Relaxed structures from a DFT study of a Si vacancy near the interface of pseudomorphic Si0.5Ge0.5 on Si(001)

They can include metastable forms and reference structures, such as a clean host or a free molecule. Learned potentials proposed many of the starting structures, and made any amorphous part.

A periodic cell (Ge120Si359, charge -2), relaxed in HSE06:
479
Lattice="12.174 12.174 0 -12.174 12.174 0 0 0 33.1968" pbc="T T T"
Si -0.583 1.819 0.68
Ge -1.831 5.471 0.673
Ge 1.832 6.67 0.719
Si -6.708 7.967 0.694
Si 5.463 7.97 0.693
Ge -3.059 9.162 0.71
Ge 9.115 9.165 0.71
Ge 0.625 10.311 0.707
Si -7.904 11.574 0.734
Si 4.265 11.575 0.731
Ge -4.267 12.773 0.7
Ge 7.906 12.773 0.698
Si -0.588 13.994 0.682
Si -9.129 15.198 0.739
Si 3.041 15.197 0.739
Si -5.504 16.444 0.678
Si 6.669 16.442 0.678
Ge -1.834 17.65 0.674
Ge 1.832 18.844 0.724
Ge 0.628 22.486 0.708
Ge -1.178 3.628 2.106
Si 2.416 4.82 2.119
Ge -6.105 6.112 2.063
Ge 6.073 6.116 2.06
Ge -2.391 7.316 2.14
Si 1.224 8.493 2.131
Si -7.277 9.764 2.102
Si 4.891 9.767 2.101
Si -3.697 10.962 2.135
Si 8.477 10.964 2.135
Ge -12.149 12.196 2.12
Ge 0.019 12.195 2.12
Si -8.518 13.384 2.118
Si 3.649 13.383 2.117
Ge -4.927 14.632 2.118
Ge 7.246 14.63 2.118
Ge -1.183 15.806 2.107
Si 2.411 16.99 2.121
Ge -2.387 19.495 2.143
Si 1.228 20.671 2.134
Si 0.629 4.261 3.524
Ge 4.229 5.486 3.513
Ge -4.277 6.726 3.54
Si -0.539 7.874 3.53
Ge -9.112 9.149 3.515
Ge 3.052 9.151 3.511
Si -5.492 10.364 3.522
Si 6.677 10.369 3.517
Ge -1.861 11.553 3.523
Ge 10.316 11.56 3.519
Si -10.305 12.79 3.519
Si 1.857 12.793 3.519
Si -6.731 13.971 3.531
Si 5.438 13.964 3.525
Ge -3.052 15.223 3.536
Ge 9.127 15.215 3.532
Si 0.62 16.438 3.528
Ge 4.225 17.646 3.515
Ge -4.279 18.914 3.54
Si -0.536 20.059 3.534
Ge 1.23 2.433 4.943
Si 0.02 6.058 4.9
Si 3.65 7.319 4.917
Si -4.893 8.561 4.908
Si 7.282 8.576 4.909
Ge -1.187 9.692 4.922
Si -9.702 11.004 4.907
Si 2.457 11.006 4.903
Si -6.093 12.175 4.909
Si 6.076 12.175 4.906
Ge 1.216 14.609 4.947
Si 0.027 18.244 4.903
Si 3.641 19.479 4.917
Ge -1.184 21.88 4.923
Ge -3.68 4.869 4.981
Ge -2.456 13.388 5.004
Ge 9.72 13.386 5.005
Ge -7.308 15.804 4.958
Ge 4.86 15.789 4.958
Ge -3.678 17.058 4.981
Ge 1.843 6.663 6.319
Ge -6.701 7.893 6.306
Ge 5.47 7.939 6.314
Ge -3.058 9.072 6.344
Ge 9.109 9.119 6.343
Ge 0.641 10.421 6.344
Si -7.906 11.597 6.284
Si 4.25 11.601 6.27
Si -4.331 12.795 6.344
Si 7.841 12.792 6.341
Ge 1.842 18.838 6.342
Ge 0.652 22.604 6.34
Si -0.586 1.818 6.372
Si 3.038 3.061 6.375
Ge -1.777 5.452 6.369
Si -0.604 13.996 6.385
Si 3.026 15.228 6.374
Si -5.489 16.414 6.377
Si 6.69 16.369 6.373
Ge -1.781 17.669 6.365
Ge 1.204 8.524 7.749
Ge -7.327 9.773 7.708
Ge 4.875 9.828 7.731
Ge -3.631 10.982 7.734
Ge 3.65 13.387 7.74
Si -4.912 14.601 7.73
Si 7.256 14.573 7.747
Si -1.181 15.811 7.735
Si 0.013 0.049 7.782
Si -1.2 3.59 7.75
Si 2.461 4.854 7.758
Ge 6.084 6.084 7.775
Si -2.46 7.25 7.779
Ge 8.55 11.011 7.761
Si 0 12.219 7.792
Ge -8.512 13.391 7.751
Si 2.472 17.018 7.769
Ge 6.083 18.205 7.763
Si -2.461 19.478 7.77
Ge 1.187 20.71 7.758
Si -1.8 11.554 9.148
Ge 9.16 15.041 9.128
Ge -3.048 15.22 9.092
Ge 0.627 4.224 9.161
Si 4.244 5.455 9.162
Si -4.249 6.628 9.151
Ge -0.65 7.895 9.192
Ge -9.139 9.145 9.196
Ge 3.038 9.173 9.181
Ge -5.476 10.345 9.165
Ge 6.668 10.537 9.222
Si 10.386 11.65 9.15
Si -10.35 12.798 9.162
Si 1.812 12.798 9.161
Si 5.481 13.948 9.157
Si -6.687 14.04 9.156
Ge 0.624 16.426 9.175
Si 4.266 17.579 9.181
Si -4.26 18.939 9.152
Ge -0.676 20.121 9.215
Ge -3.647 4.76 10.511
Si -9.778 10.998 10.542
Si 2.411 11.017 10.546
Si 4.863 15.741 10.53
Si -7.34 15.82 10.541
Ge -3.665 17.096 10.522
Si -1.295 22.015 10.546
Si 1.255 2.404 10.585
Si 0.031 6.061 10.572
Ge 3.667 7.284 10.589
Ge -4.856 8.453 10.567
Ge 7.303 8.615 10.567
Si -1.267 9.753 10.557
Ge -6.064 12.226 10.581
Ge -2.439 13.373 10.554
Si 1.271 14.597 10.579
Si 0.025 18.281 10.568
Ge 3.668 19.413 10.584
Ge 6.387 12.432 10.799
Ge 9.451 13.181 10.757
Ge -0.644 1.759 11.883
Ge -1.809 5.444 11.947
Ge 0.58 10.385 11.929
Ge 4.285 11.655 11.863
Ge 0.566 22.562 11.941
Si 1.823 6.638 11.965
Si -6.647 7.76 11.975
Si 5.499 7.933 11.973
Si -3.053 9.168 11.96
Si 9.025 9.531 11.971
Ge -7.948 11.56 11.957
Si -4.238 12.796 12.012
Ge -0.582 14.028 11.974
Si -9.12 15.209 11.954
Si 3.069 15.207 11.964
Ge 6.772 16.053 11.97
Ge -5.508 16.417 11.956
Ge -1.841 17.798 11.958
Si 1.821 18.81 11.972
Ge 1.221 8.498 13.334
Ge -7.265 9.648 13.327
Ge 4.895 9.798 13.321
Si 8.441 11.542 13.313
Si -8.516 13.413 13.349
Si 3.654 13.401 13.345
Si 7.469 14.017 13.319
Ge -2.549 19.734 13.333
Ge 1.21 20.67 13.327
Ge -1.221 3.585 13.394
Si 2.432 4.838 13.36
Ge 6.053 6.109 13.404
Ge -2.479 7.312 13.351
Si -3.616 10.973 13.351
Si -0.029 12.178 13.384
Si 12.148 12.19 13.383
Si -4.839 14.609 13.372
Ge -1.238 15.909 13.398
Si 2.441 17.012 13.354
Ge 6.122 18.047 13.375
Si 0.623 4.256 14.743
Ge 6.768 10.48 14.727
Si 10.328 11.614 14.746
Ge -10.345 12.787 14.736
Ge 1.826 12.795 14.736
Si 9.067 15.123 14.726
Si 4.211 5.459 14.786
Si -4.261 6.608 14.772
Ge -0.633 7.942 14.791
Ge 3.082 9.095 14.774
Ge -5.438 10.355 14.761
Si -1.824 11.562 14.751
Ge 5.516 13.95 14.755
Ge -6.687 14.005 14.77
Si -3.076 15.264 14.771
Si 0.636 16.464 14.752
Si 4.235 17.588 14.777
Si -4.268 18.896 14.771
Ge -0.653 20.159 14.789
Ge 3.065 21.233 14.784
Si -3.659 4.79 16.118
Ge -2.452 13.405 16.147
Si 4.886 15.806 16.15
Si -3.658 17.078 16.144
Ge 1.231 2.466 16.191
Ge 0.011 6.057 16.179
Si 3.653 7.261 16.185
Ge -4.857 8.456 16.17
Ge 7.313 8.559 16.157
Si -1.236 9.783 16.178
Ge -9.725 10.945 16.189
Ge 2.434 10.951 16.198
Si -6.089 12.167 16.183
Si 6.044 12.166 16.24
Ge 9.763 13.405 16.212
Ge 1.214 14.646 16.182
Si -7.305 15.852 16.168
Ge 0 18.265 16.172
Si 3.668 19.399 16.175
Si -1.25 21.998 16.166
Si -1.862 5.424 17.528
Si 5.458 7.918 17.544
Si 6.697 16.426 17.52
Si -5.476 16.462 17.519
Si -1.854 17.642 17.549
Si -0.59 1.84 17.609
Si 1.846 6.696 17.572
Si -6.718 7.879 17.556
Si -3.024 9.125 17.555
Si 9.153 9.158 17.56
Si 0.573 10.352 17.566
Si -7.883 11.565 17.57
Si 4.26 11.561 17.608
Si -4.286 12.775 17.553
Si 7.886 12.774 17.568
Si -0.623 14.011 17.57
Si -9.087 15.234 17.568
Si 3.087 15.22 17.552
Si 1.85 18.869 17.563
Si 0.574 22.538 17.554
Si -1.222 3.657 18.942
Si 2.45 4.873 18.931
Si 6.091 6.1 18.904
Si -2.43 7.276 18.891
Si 1.207 8.522 18.916
Si -7.302 9.723 18.912
Si 4.857 9.723 18.935
Si -3.66 10.949 18.909
Si 8.514 10.961 18.93
Si -12.166 12.178 18.94
Si -0.012 12.182 18.922
Si -8.505 13.395 18.92
Si 3.649 13.398 18.936
Si -4.876 14.625 18.892
Si 7.297 14.611 18.911
Si -1.235 15.831 18.922
Si 2.448 17.037 18.915
Si 6.092 18.24 18.908
Si -2.428 19.486 18.903
Si 1.212 20.704 18.901
Si 0.614 4.268 20.285
Si 4.274 5.486 20.283
Si -4.258 6.69 20.264
Si -0.614 7.892 20.27
Si -9.137 9.136 20.27
Si 3.028 9.129 20.287
Si -5.479 10.335 20.275
Si 6.691 10.337 20.285
Si -1.838 11.566 20.276
Si 10.344 11.569 20.286
Si -10.334 12.785 20.284
Si 1.816 12.789 20.283
Si -6.686 14.01 20.276
Si 5.479 14.007 20.286
Si -3.058 15.218 20.275
Si 9.12 15.215 20.284
Si 0.609 16.434 20.267
Si 4.267 17.646 20.28
Si -4.257 18.879 20.266
Si -0.603 20.081 20.271
Si 1.219 2.436 21.639
Si -3.654 4.871 21.638
Si 0.005 6.086 21.648
Si 3.65 7.306 21.644
Si -4.866 8.513 21.634
Si 7.306 8.518 21.643
Si -1.224 9.73 21.625
Si -9.733 10.958 21.641
Si 2.428 10.96 21.64
Si -6.083 12.173 21.628
Si 6.085 12.172 21.637
Si -2.446 13.392 21.636
Si 9.734 13.392 21.646
Si 1.207 14.612 21.639
Si -7.299 15.831 21.642
Si 4.869 15.827 21.648
Si -3.656 17.05 21.631
Si 0.005 18.258 21.633
Si 3.652 19.48 21.628
Si -1.216 21.909 21.633
Si -0.609 1.828 22.999
Si 3.045 3.047 22.997
Si -1.827 5.476 23
Si 1.828 6.696 23.006
Si -6.696 7.912 22.992
Si 5.478 7.913 23.001
Si -3.043 9.125 22.996
Si 0.599 10.346 22.992
Si -7.907 11.567 22.996
Si 4.257 11.568 22.997
Si -4.265 12.779 22.999
Si 7.909 12.779 23.002
Si -0.618 14.002 22.997
Si 3.037 15.219 22.998
Si -5.475 16.44 23.001
Si 6.696 16.438 23.003
Si -1.825 17.652 22.992
Si 1.829 18.87 22.994
Si -3.04 21.301 22.999
Si 0.608 22.522 22.995
Si -0.002 0 24.357
Si -1.218 3.652 24.361
Si 2.435 4.869 24.362
Si -6.089 6.089 24.36
Si 6.086 6.088 24.363
Si -2.434 7.302 24.36
Si 1.214 8.525 24.359
Si -7.301 9.739 24.353
Si 4.869 9.742 24.357
Si -3.653 10.952 24.357
Si 8.522 10.953 24.36
Si -0.008 12.173 24.354
Si -8.52 13.393 24.354
Si 3.648 13.393 24.357
Si -4.869 14.609 24.357
Si 7.304 14.608 24.359
Si -1.222 15.828 24.358
Si 2.433 17.045 24.358
Si -2.432 19.475 24.358
Si 1.217 20.696 24.354
Si 0.608 4.264 25.721
Si 4.261 5.477 25.721
Si -4.261 6.694 25.72
Si -0.61 7.915 25.722
Si -9.13 9.132 25.711
Si 3.042 9.134 25.715
Si -5.478 10.344 25.717
Si 6.694 10.346 25.718
Si -1.83 11.565 25.72
Si 10.347 11.565 25.72
Si -10.348 12.786 25.714
Si 1.821 12.785 25.713
Si -6.696 14.001 25.716
Si 5.476 14.001 25.716
Si -3.044 15.216 25.72
Si 9.131 15.214 25.721
Si 0.605 16.44 25.717
Si 4.259 17.651 25.718
Si -4.259 18.868 25.72
Si -0.608 20.088 25.719
Si 1.218 2.438 27.078
Si -3.653 4.865 27.081
Si -0.001 6.09 27.083
Si 3.647 7.305 27.074
Si -4.87 8.519 27.079
Si 7.303 8.52 27.078
Si -1.221 9.741 27.082
Si -9.738 10.959 27.07
Si 2.433 10.961 27.072
Si -6.088 12.173 27.073
Si 6.085 12.174 27.075
Si -2.436 13.391 27.082
Si 9.739 13.39 27.083
Si 1.216 14.614 27.075
Si -7.303 15.824 27.079
Si 4.87 15.825 27.078
Si -3.653 17.04 27.081
Si -0.002 18.264 27.082
Si 3.648 19.479 27.073
Si -1.219 21.914 27.081
Si -0.604 1.826 28.44
Si 3.045 3.046 28.439
Si -1.827 5.476 28.441
Si 1.826 6.701 28.441
Si -6.7 7.906 28.432
Si 5.474 7.907 28.432
Si -3.049 9.132 28.442
Si 9.126 9.133 28.442
Si 0.611 10.354 28.434
Si -7.914 11.566 28.433
Si 4.258 11.568 28.434
Si -4.267 12.782 28.438
Si 7.907 12.782 28.439
Si -0.606 14.002 28.439
Si 3.043 15.221 28.437
Si -5.479 16.429 28.443
Si 6.695 16.429 28.442
Si -1.828 17.651 28.442
Si 1.826 18.875 28.441
Si 0.613 22.528 28.433
Si -1.214 3.65 29.802
Si 2.44 4.874 29.799
Si 6.078 6.082 29.796
Si -2.444 7.302 29.799
Si 1.218 8.533 29.797
Si -7.306 9.734 29.785
Si 4.868 9.736 29.785
Si -3.656 10.961 29.802
Si 8.518 10.961 29.802
Si -12.161 12.177 29.8
Si 0.011 12.179 29.799
Si -8.523 13.391 29.796
Si 3.649 13.393 29.797
Si -4.876 14.602 29.806
Si 7.298 14.602 29.806
Si -1.215 15.825 29.802
Si 2.439 17.049 29.799
Si 6.079 18.255 29.797
Si -2.445 19.477 29.799
Si 1.219 20.707 29.797
Si -0.614 7.919 31.145
Si -1.819 11.574 31.149
Si 10.356 11.573 31.149
Si -0.613 20.094 31.146
Si 0.62 4.254 31.157
Si 4.26 5.48 31.171
Si -4.276 6.694 31.158
Si -9.123 9.135 31.158
Si 3.049 9.135 31.156
Si -5.49 10.348 31.152
Si 6.683 10.349 31.152
Si -10.335 12.78 31.172
Si 1.836 12.781 31.172
Si -6.709 14.002 31.168
Si 5.464 14.003 31.168
Si -3.044 15.211 31.158
Si 9.13 15.21 31.158
Si 0.619 16.429 31.158
Si 4.259 17.654 31.172
Si -4.277 18.871 31.158
Si 1.239 2.435 32.534
Si -3.691 4.854 32.505
Si 0.005 6.091 32.485
Si 3.669 7.321 32.521
Si -4.896 8.522 32.512
Si 7.278 8.524 32.513
Si -1.22 9.747 32.497
Si -9.698 10.958 32.532
Si 2.473 10.958 32.53
Si -6.118 12.164 32.516
Si 6.054 12.165 32.515
Si -2.408 13.396 32.52
Si 9.768 13.395 32.52
Si 1.235 14.609 32.535
Si -7.329 15.822 32.539
Si 4.843 15.822 32.541
Si -3.691 17.03 32.504
Si 0.005 18.266 32.487
Si 3.669 19.494 32.524
Si -1.218 21.921 32.499
